Relaxed crystal structures

Ti3CdC2 (P63/mmc), relaxed in r2SCAN:
{"group": "P6_3/mmc", "cell": {"a": 3.091, "c": 19.346}, "sites": [["Ti", "2a", 0, 0, 0], ["Ti", "4f", "1/3", "2/3", 0.1214], ["Cd", "2b", 0, 0, 0.25], ["C", "4f", "1/3", "2/3", 0.5671]]}

TlTi3N2 (P63/mmc), relaxed in r2SCAN:
{"group": "P6_3/mmc", "cell": {"a": 3.091, "c": 18.712}, "sites": [["Tl", "2b", 0, 0, 0.25], ["Ti", "2a", 0, 0, 0], ["Ti", "4f", "1/3", "2/3", 0.1207], ["N", "4f", "1/3", "2/3", 0.5662]]}
